Relaxed structures from a DFT study of the (22-41)[1-100] symmetric tilt grain boundary in AlB2-type TiB2

They can include metastable forms and reference structures, such as a clean host or a free molecule. Learned potentials proposed many of the starting structures, and made any amorphous part.

One form of the boundary (68 B and 34 Ti atoms), relaxed in r2SCAN:
102
Lattice="5.2391 0 0 2.6195 6.6194 0 0 0 25.3733" pbc="T T T"
B 3.056 4.877 0.103
B 4.802 4.877 0.103
Ti 1.31 3.31 0.466
B 3.056 1.742 0.829
B 4.802 1.742 0.829
Ti 1.31 0.173 1.207
B 2.184 5.219 1.577
B 5.675 5.219 1.577
Ti 3.929 3.655 1.935
B 2.183 2.097 2.298
B 5.675 2.097 2.298
Ti 3.929 0.516 2.675
B 3.058 5.545 3.057
B 4.801 5.545 3.057
Ti 6.549 4.004 3.414
B 3.053 2.459 3.764
B 4.806 2.459 3.764
Ti 1.31 0.852 4.131
B 5.691 5.869 4.534
B 7.406 5.869 4.534
Ti 3.929 4.325 4.936
B 2.188 2.821 5.252
B 5.671 2.821 5.252
Ti 3.929 1.209 5.465
B 3.046 6.236 5.932
B 4.813 6.236 5.932
Ti 1.31 1.503 6.809
B 3.057 2.959 6.809
B 4.801 2.959 6.809
Ti 6.549 4.664 6.809
B 3.046 6.236 7.687
B 4.813 6.236 7.687
Ti 3.929 1.209 8.154
B 2.188 2.821 8.367
B 5.671 2.821 8.367
Ti 3.929 4.325 8.682
B 5.691 5.869 9.085
B 7.406 5.869 9.085
Ti 1.31 0.852 9.488
B 3.053 2.459 9.854
B 4.806 2.459 9.854
Ti 6.549 4.004 10.204
B 3.058 5.545 10.562
B 4.801 5.545 10.562
Ti 3.929 0.516 10.944
B 2.183 2.097 11.32
B 5.675 2.097 11.32
Ti 3.929 3.655 11.683
B 2.184 5.219 12.042
B 5.675 5.219 12.042
Ti 1.31 0.173 12.412
B 3.056 1.742 12.79
B 4.802 1.742 12.79
Ti 1.31 3.31 13.153
B 3.056 4.877 13.515
B 4.802 4.877 13.515
Ti 6.549 6.447 13.893
B 2.184 1.4 14.263
B 5.675 1.4 14.263
Ti 3.929 2.964 14.622
B 2.183 4.522 14.985
B 5.675 4.522 14.985
Ti 3.929 6.103 15.362
B 3.058 1.075 15.744
B 4.801 1.075 15.744
Ti 1.31 2.616 16.101
B 3.053 4.16 16.451
B 4.806 4.16 16.451
Ti 6.549 5.768 16.817
B 0.452 0.751 17.221
B 2.167 0.751 17.221
Ti 3.929 2.294 17.623
B 2.188 3.799 17.939
B 5.671 3.799 17.939
Ti 3.929 5.411 18.151
B 3.046 0.383 18.619
B 4.813 0.383 18.619
Ti 1.31 1.956 19.496
B 3.057 3.661 19.496
B 4.801 3.661 19.496
Ti 6.549 5.116 19.496
B 3.046 0.383 20.374
B 4.813 0.383 20.374
Ti 3.929 5.411 20.841
B 2.188 3.799 21.053
B 5.671 3.799 21.053
Ti 3.929 2.294 21.369
B 0.452 0.751 21.772
B 2.167 0.751 21.772
Ti 6.549 5.768 22.175
B 3.053 4.16 22.541
B 4.806 4.16 22.541
Ti 1.31 2.616 22.891
B 3.058 1.075 23.248
B 4.801 1.075 23.248
Ti 3.929 6.103 23.63
B 2.183 4.522 24.007
B 5.675 4.522 24.007
Ti 3.929 2.964 24.37
B 2.184 1.4 24.729
B 5.675 1.4 24.729
Ti 6.549 6.447 25.099

The cleaved cell (68 B and 34 Ti atoms), relaxed in r2SCAN:
102
Lattice="5.2391 0 0 2.6195 6.6194 0 0 0 38.3733" pbc="T T F"
B 3.161 6.252 6.883
B 4.7 6.252 6.883
Ti 3.93 1.271 7.166
B 2.158 2.79 7.536
B 5.703 2.79 7.536
Ti 3.93 4.307 7.828
B 5.691 5.922 8.16
B 7.408 5.922 8.16
Ti 1.311 0.905 8.609
B 3.057 2.437 8.966
B 4.803 2.437 8.966
Ti 6.55 3.995 9.318
B 3.059 5.567 9.674
B 4.801 5.567 9.674
Ti 3.93 0.51 10.048
B 2.189 2.084 10.45
B 5.671 2.084 10.45
Ti 3.93 3.651 10.809
B 2.185 5.221 11.154
B 5.676 5.221 11.154
Ti 1.311 0.168 11.56
B 3.058 1.737 11.918
B 4.803 1.737 11.918
Ti 1.311 3.305 12.281
B 3.057 4.872 12.634
B 4.803 4.872 12.634
Ti 6.55 6.442 13.012
B 2.184 1.396 13.391
B 5.676 1.396 13.391
Ti 3.93 2.965 13.75
B 2.185 4.518 14.108
B 5.675 4.518 14.108
Ti 3.93 6.101 14.487
B 3.059 1.07 14.871
B 4.801 1.07 14.871
Ti 1.311 2.614 15.224
B 3.054 4.156 15.576
B 4.807 4.156 15.576
Ti 6.55 5.762 15.942
B 0.453 0.746 16.347
B 2.168 0.746 16.347
Ti 3.93 2.29 16.746
B 2.189 3.795 17.065
B 5.671 3.795 17.065
Ti 3.93 5.407 17.274
B 3.047 0.379 17.745
B 4.813 0.379 17.745
Ti 1.311 1.956 18.638
B 3.058 3.657 18.622
B 4.802 3.657 18.622
Ti 6.55 5.11 18.623
B 3.046 0.377 19.501
B 4.814 0.377 19.501
Ti 3.93 5.405 19.969
B 2.189 3.792 20.179
B 5.671 3.792 20.179
Ti 3.93 2.289 20.497
B 0.453 0.744 20.9
B 2.168 0.744 20.9
Ti 6.55 5.759 21.304
B 3.053 4.152 21.668
B 4.808 4.152 21.668
Ti 1.311 2.609 22.017
B 3.059 1.067 22.375
B 4.801 1.067 22.375
Ti 3.93 6.095 22.76
B 2.184 4.512 23.135
B 5.676 4.512 23.135
Ti 3.93 2.959 23.498
B 2.185 1.392 23.855
B 5.675 1.392 23.855
Ti 6.55 6.439 24.22
B 3.057 4.867 24.605
B 4.803 4.867 24.605
Ti 1.311 3.304 24.972
B 3.057 1.732 25.332
B 4.804 1.732 25.332
Ti 1.311 0.159 25.697
B 2.185 5.214 26.08
B 5.675 5.214 26.08
Ti 3.93 3.646 26.437
B 2.184 2.08 26.802
B 5.676 2.08 26.802
Ti 3.93 0.506 27.168
B 3.056 5.559 27.561
B 4.805 5.559 27.561
Ti 6.55 4.001 27.923
B 3.057 2.424 28.275
B 4.803 2.424 28.275
Ti 1.311 0.861 28.625
B 5.673 5.908 29.06
B 7.427 5.908 29.06
Ti 3.93 4.354 29.459
B 2.184 2.775 29.752
B 5.676 2.775 29.752
Ti 3.93 1.194 30.118
B 3.074 6.341 30.494
B 4.787 6.341 30.494
Ti 6.55 4.646 30.861
B 3.076 3.07 31.21
B 4.784 3.07 31.21
Ti 1.311 1.607 31.49

The cleaved cell (68 B and 34 Ti atoms), relaxed in r2SCAN:
102
Lattice="5.2391 0 0 2.6195 6.6194 0 0 0 38.3733" pbc="T T F"
Ti 1.311 1.614 6.881
B 3.076 3.075 7.162
B 4.785 3.075 7.162
Ti 6.55 4.651 7.511
B 3.074 6.346 7.878
B 4.787 6.346 7.878
Ti 3.93 1.199 8.253
B 2.184 2.78 8.62
B 5.676 2.78 8.62
Ti 3.93 4.359 8.913
B 5.673 5.913 9.312
B 7.427 5.913 9.312
Ti 1.311 0.866 9.746
B 3.057 2.429 10.097
B 4.803 2.429 10.097
Ti 6.55 4.006 10.45
B 3.055 5.564 10.812
B 4.805 5.564 10.812
Ti 3.93 0.511 11.204
B 2.184 2.085 11.57
B 5.676 2.085 11.57
Ti 3.93 3.651 11.936
B 2.185 5.218 12.293
B 5.675 5.218 12.293
Ti 1.311 0.164 12.676
B 3.057 1.737 13.04
B 4.804 1.737 13.04
Ti 1.311 3.308 13.401
B 3.057 4.871 13.768
B 4.803 4.871 13.768
Ti 6.55 6.443 14.152
B 2.185 1.396 14.518
B 5.675 1.396 14.518
Ti 3.93 2.962 14.874
B 2.184 4.516 15.238
B 5.676 4.516 15.238
Ti 3.93 6.098 15.614
B 3.059 1.069 15.998
B 4.801 1.069 15.998
Ti 1.311 2.611 16.356
B 3.053 4.154 16.705
B 4.808 4.154 16.705
Ti 6.55 5.762 17.07
B 0.453 0.746 17.474
B 2.168 0.746 17.474
Ti 3.93 2.291 17.876
B 2.189 3.793 18.194
B 5.671 3.793 18.194
Ti 3.93 5.406 18.405
B 3.047 0.378 18.873
B 4.814 0.378 18.873
Ti 1.311 1.955 19.735
B 3.058 3.656 19.752
B 4.802 3.656 19.752
Ti 6.55 5.109 19.751
B 3.047 0.377 20.63
B 4.813 0.377 20.63
Ti 3.93 5.404 21.101
B 2.189 3.792 21.309
B 5.671 3.792 21.309
Ti 3.93 2.288 21.629
B 0.453 0.743 22.028
B 2.168 0.743 22.028
Ti 6.55 5.758 22.432
B 3.053 4.152 22.798
B 4.807 4.152 22.798
Ti 1.311 2.611 23.15
B 3.059 1.067 23.504
B 4.801 1.067 23.504
Ti 3.93 6.097 23.888
B 2.185 4.514 24.267
B 5.675 4.514 24.267
Ti 3.93 2.961 24.625
B 2.184 1.392 24.984
B 5.676 1.392 24.984
Ti 6.55 6.438 25.363
B 3.057 4.868 25.741
B 4.803 4.868 25.741
Ti 1.311 3.301 26.094
B 3.058 1.732 26.457
B 4.803 1.732 26.457
Ti 1.311 0.164 26.815
B 2.185 5.216 27.221
B 5.676 5.216 27.221
Ti 3.93 3.646 27.566
B 2.189 2.079 27.925
B 5.672 2.079 27.925
Ti 3.93 0.505 28.327
B 3.059 5.562 28.702
B 4.801 5.562 28.702
Ti 6.55 3.989 29.058
B 3.057 2.432 29.41
B 4.804 2.432 29.41
Ti 1.311 0.899 29.765
B 5.692 5.917 30.215
B 7.408 5.917 30.215
Ti 3.93 4.302 30.548
B 2.158 2.784 30.84
B 5.702 2.784 30.84
Ti 3.93 1.264 31.209
B 3.161 6.247 31.492
B 4.699 6.247 31.492
